Relaxed structures: Fd-3m HfMo2(110) on Im-3m W(110)

1 cell of HfMo2(110) on 6 of W(110), with [1-10] along [1-1-1]; the film is strained by +2.7% and +2.7% in the plane and −2.5% along its normal. The learned potential PET-MAD placed the film on the substrate, for up to three pairs of terminations. DFT then relaxed up to 6 Å on each side of the interface, with the rest of the substrate held and the rest of the film rigid, and the same atoms of each slab alone.

The interface (10 Hf, 20 Mo and 36 W atoms), relaxed in r2SCAN+rVV10:
66
Lattice="-5.4713 0 0 0 -7.7376 0 0 0 38.4" pbc="T T F"
W -4.559 -6.445 7.217
W -1.823 -6.445 7.217
W -5.47 -3.866 7.217
W -2.735 -3.866 7.217
W -3.647 -1.287 7.217
W -0.911 -1.287 7.217
W -5.47 -7.736 9.368
W -2.734 -7.736 9.368
W -3.646 -5.157 9.368
W -0.911 -5.157 9.368
W -4.558 -2.578 9.368
W -1.823 -2.578 9.368
W -4.559 -6.448 11.596
W -1.824 -6.448 11.596
W -2.736 -3.869 11.596
W 0 -3.869 11.596
W -3.647 -1.29 11.596
W -0.912 -1.29 11.596
W -3.647 -5.159 13.823
W -0.912 -5.159 13.838
W -4.56 -2.577 13.838
W -1.824 -2.579 13.822
W -2.735 -0.002 13.838
W 0 0 13.822
W -1.82 -6.451 16.053
W -4.559 -6.446 16.075
W -2.736 -3.871 16.075
W -0.004 -3.867 16.053
W -3.647 -1.29 16.058
W -0.912 -1.29 16.086
W -3.647 -5.159 18.26
W -0.912 -5.159 18.314
W -4.539 -2.577 18.315
W -1.823 -2.569 18.27
W -2.756 -0.003 18.315
W -0.001 -0.011 18.27
Mo -1.787 -6.416 20.496
Mo -0.036 -3.902 20.496
Mo -0.912 -1.289 20.515
Mo -3.648 -1.29 20.556
Hf -4.568 -6.474 20.737
Hf -2.727 -3.844 20.739
Mo -2.458 -7.581 22.488
Mo -4.844 -2.736 22.487
Mo -3.649 -5.158 23.33
Mo -0.914 -5.159 23.302
Hf -2.167 -2.349 23.573
Hf -5.134 -0.23 23.571
Mo -2.282 -7.092 24.828
Mo -5.018 -3.223 24.827
Hf -5.018 -6.122 26.128
Hf -2.283 -4.196 26.127
Mo -3.65 -1.288 26.128
Mo -0.914 -1.291 26.127
Mo -2.283 -7.073 27.399
Mo -5.018 -3.246 27.397
Mo -3.647 -5.159 28.738
Mo -0.913 -5.16 28.739
Hf -2.28 -2.211 28.69
Hf -5.019 -0.363 28.687
Mo -2.283 -7.104 30.076
Mo -5.01 -3.218 30.073
Hf -5.017 -6.193 31.118
Hf -2.277 -4.129 31.116
Mo -3.65 -1.286 31.132
Mo -0.899 -1.288 31.13

The strained slab of Fd-3m HfMo2(110) alone (10 Hf and 20 Mo atoms), relaxed in r2SCAN+rVV10:
30
Lattice="-5.4713 0 0 0 -7.7376 0 0 0 25.6" pbc="T T F"
Mo -5.016 -3.2 7.15
Mo -2.281 -7.085 7.15
Mo -3.653 -1.274 8.18
Mo -0.917 -1.273 8.181
Hf -5.021 -6.097 8.342
Hf -2.286 -4.188 8.342
Mo -2.286 -7.067 9.531
Mo -5.021 -3.217 9.531
Hf -2.287 -2.219 10.826
Hf -5.022 -0.328 10.826
Mo -3.654 -5.142 10.878
Mo -0.918 -5.142 10.878
Mo -2.286 -7.077 12.136
Mo -5.022 -3.207 12.136
Hf -5.023 -6.106 13.437
Hf -2.287 -4.18 13.436
Mo -3.655 -1.272 13.437
Mo -0.919 -1.276 13.435
Mo -2.287 -7.057 14.708
Mo -5.023 -3.23 14.706
Mo -3.652 -5.143 16.047
Mo -0.918 -5.144 16.048
Hf -2.285 -2.195 15.999
Hf -5.023 -0.348 15.996
Mo -2.287 -7.088 17.385
Mo -5.014 -3.202 17.382
Hf -5.022 -6.177 18.427
Hf -2.282 -4.113 18.424
Mo -3.654 -1.27 18.441
Mo -0.904 -1.272 18.439

The interface (10 Hf, 20 Mo and 36 W atoms), relaxed in r2SCAN+rVV10:
66
Lattice="-5.4713 0 0 0 -7.7376 0 0 0 38.4" pbc="T T F"
W -4.559 -6.445 6.868
W -1.823 -6.445 6.868
W -5.47 -3.866 6.868
W -2.735 -3.866 6.868
W -3.647 -1.287 6.868
W -0.911 -1.287 6.868
W -5.47 -7.736 9.019
W -2.734 -7.736 9.019
W -3.646 -5.157 9.019
W -0.911 -5.157 9.019
W -4.558 -2.578 9.019
W -1.823 -2.578 9.019
W -4.559 -6.448 11.247
W -1.824 -6.448 11.247
W -2.736 -3.869 11.247
W 0 -3.869 11.247
W -3.647 -1.29 11.247
W -0.912 -1.29 11.247
W -2.74 -7.735 13.471
W -0.004 -7.737 13.493
W -3.644 -5.159 13.493
W -0.908 -5.161 13.471
W -4.56 -2.579 13.475
W -1.824 -2.579 13.489
W -4.56 -6.448 15.736
W -1.824 -6.448 15.743
W -5.465 -3.873 15.716
W -2.736 -3.879 15.701
W -3.655 -1.285 15.716
W -0.912 -1.28 15.701
W -2.739 -7.726 17.916
W -0.91 -5.169 17.916
W -4.56 -2.579 17.898
W -1.824 -2.579 17.895
W -3.649 -5.105 18.011
W 0 -0.053 18.011
Mo -4.561 -6.447 20.099
Mo -1.825 -6.447 20.115
Hf -0.421 -3.572 20.239
Hf -3.23 -1.584 20.239
Mo -3.198 -4.506 21.266
Mo -0.453 -0.65 21.266
Hf -3.196 -7.387 22.681
Hf -0.455 -5.506 22.681
Mo -4.562 -2.577 22.677
Mo -1.826 -2.578 22.674
Mo -3.193 -4.519 23.935
Mo -0.458 -0.637 23.935
Mo -4.562 -6.444 25.247
Mo -1.825 -6.448 25.246
Hf -0.458 -3.541 25.247
Hf -3.194 -1.615 25.246
Mo -3.193 -4.511 26.543
Mo -0.457 -0.643 26.544
Mo -4.557 -2.577 27.817
Mo -1.822 -2.576 27.819
Hf -3.192 -7.402 27.852
Hf -0.457 -5.484 27.85
Mo -3.191 -4.477 29.138
Mo -0.453 -0.676 29.138
Mo -4.554 -6.449 30.448
Mo -1.82 -6.448 30.446
Hf -0.453 -3.534 30.358
Hf -3.186 -1.616 30.362
Mo -3.178 -4.544 31.518
Mo -0.448 -0.616 31.523

The strained slab of Fd-3m HfMo2(110) alone (10 Hf and 20 Mo atoms), relaxed in r2SCAN+rVV10:
30
Lattice="-5.4713 0 0 0 -7.7376 0 0 0 25.6" pbc="T T F"
Mo -1.816 -6.461 7.131
Mo -4.548 -6.427 7.146
Hf -0.453 -3.583 7.206
Hf -3.192 -1.567 7.206
Mo -3.194 -4.58 8.263
Mo -0.46 -0.566 8.26
Hf -3.196 -7.384 9.603
Hf -0.461 -5.504 9.602
Mo -4.566 -2.571 9.579
Mo -1.83 -2.578 9.575
Mo -3.197 -4.505 10.898
Mo -0.461 -0.646 10.897
Mo -4.564 -6.442 12.181
Mo -1.828 -6.446 12.179
Hf -0.461 -3.538 12.18
Hf -3.196 -1.612 12.18
Mo -3.196 -4.508 13.477
Mo -0.46 -0.64 13.477
Hf -3.194 -7.399 14.785
Hf -0.46 -5.481 14.784
Mo -4.56 -2.575 14.751
Mo -1.825 -2.573 14.752
Mo -3.193 -4.474 16.071
Mo -0.455 -0.673 16.071
Hf -0.456 -3.531 17.292
Hf -3.188 -1.613 17.296
Mo -4.556 -6.446 17.382
Mo -1.823 -6.445 17.38
Mo -3.181 -4.542 18.452
Mo -0.451 -0.613 18.457

The interface (10 Hf, 20 Mo and 36 W atoms), relaxed in r2SCAN+rVV10:
66
Lattice="-5.4713 0 0 0 -7.7376 0 0 0 38.4" pbc="T T F"
W -4.559 -6.445 6.745
W -1.823 -6.445 6.745
W -5.47 -3.866 6.745
W -2.735 -3.866 6.745
W -3.647 -1.287 6.745
W -0.911 -1.287 6.745
W -5.47 -7.736 8.896
W -2.734 -7.736 8.896
W -3.646 -5.157 8.896
W -0.911 -5.157 8.896
W -4.558 -2.578 8.896
W -1.823 -2.578 8.896
W -4.559 -6.448 11.124
W -1.824 -6.448 11.124
W -2.736 -3.869 11.124
W 0 -3.869 11.124
W -3.647 -1.29 11.124
W -0.912 -1.29 11.124
W -2.738 -7.735 13.355
W -3.646 -5.15 13.357
W -0.913 -5.153 13.358
W -4.562 -2.573 13.356
W -1.829 -2.577 13.364
W 0 -0.003 13.359
W -4.556 -6.434 15.569
W -1.825 -6.441 15.586
W -0.005 -3.851 15.6
W -2.733 -3.84 15.599
W -3.647 -1.29 15.629
W -0.925 -1.3 15.596
W -0.052 -0.028 17.738
W -2.718 -7.719 17.819
W -3.621 -5.108 17.76
W -0.914 -5.089 17.781
W -4.555 -2.537 17.849
W -1.826 -2.595 17.991
Mo -4.706 -6.494 19.643
Mo -3.605 -1.175 20.174
Mo -0.904 -1.179 20.199
Hf -2.048 -6.006 20.347
Hf -4.992 -3.88 20.334
Mo -2.214 -3.023 21.494
Mo -4.986 -7.04 21.87
Mo -3.583 -4.955 22.909
Mo -0.87 -4.955 22.926
Hf -4.974 -2.112 22.922
Hf -2.237 -0.245 22.931
Mo -2.241 -3.084 24.209
Mo -4.977 -6.936 24.293
Hf -2.239 -5.996 25.537
Hf -4.975 -4.07 25.536
Mo -3.606 -1.165 25.536
Mo -0.871 -1.162 25.537
Mo -4.974 -6.934 26.796
Mo -2.241 -3.112 26.816
Mo -3.588 -5.011 28.124
Mo -0.887 -5.012 28.123
Hf -2.239 -0.244 28.105
Hf -4.974 -2.131 28.15
Mo -4.979 -6.972 29.333
Mo -2.228 -3.147 29.545
Hf -2.24 -6.147 30.599
Hf -4.97 -4.162 30.619
Mo -3.555 -1.246 30.623
Mo -0.909 -1.253 30.651
Mo -4.985 -7.144 31.683

The strained slab of Fd-3m HfMo2(110) alone (10 Hf and 20 Mo atoms), relaxed in r2SCAN+rVV10:
30
Lattice="-5.4713 0 0 0 -7.7376 0 0 0 25.6" pbc="T T F"
Mo -5.01 -6.994 6.589
Mo -3.607 -1.124 7.632
Mo -0.938 -1.128 7.627
Hf -2.271 -6.044 7.766
Hf -5.006 -4.087 7.777
Mo -2.271 -2.942 8.828
Mo -5.009 -6.929 8.989
Mo -3.631 -4.971 10.227
Mo -0.913 -4.971 10.226
Hf -5.008 -2.069 10.187
Hf -2.272 -0.191 10.228
Mo -5.008 -6.941 11.543
Mo -2.272 -3.058 11.492
Hf -2.273 -5.961 12.804
Hf -5.008 -4.035 12.803
Mo -3.64 -1.13 12.803
Mo -0.905 -1.127 12.805
Mo -5.007 -6.899 14.063
Mo -2.274 -3.077 14.084
Mo -3.621 -4.976 15.392
Mo -0.92 -4.977 15.391
Hf -5.008 -2.096 15.417
Hf -2.273 -0.209 15.372
Mo -5.012 -6.937 16.6
Mo -2.261 -3.111 16.812
Hf -2.273 -6.112 17.866
Hf -5.003 -4.127 17.887
Mo -3.588 -1.211 17.891
Mo -0.942 -1.218 17.918
Mo -5.019 -7.109 18.95
